Relaxed crystal structures

La3CuO (Cmcm), relaxed in r2SCAN:
{"group": "Cmcm", "cell": {"a": 3.868, "b": 12.689, "c": 9.927}, "sites": [["La", "4c", 0, 0.0662, 0.25], ["La", "8f", 0, 0.372, 0.0619], ["Cu", "4c", 0, 0.7523, 0.25], ["O", "4a", 0, 0, 0]]}
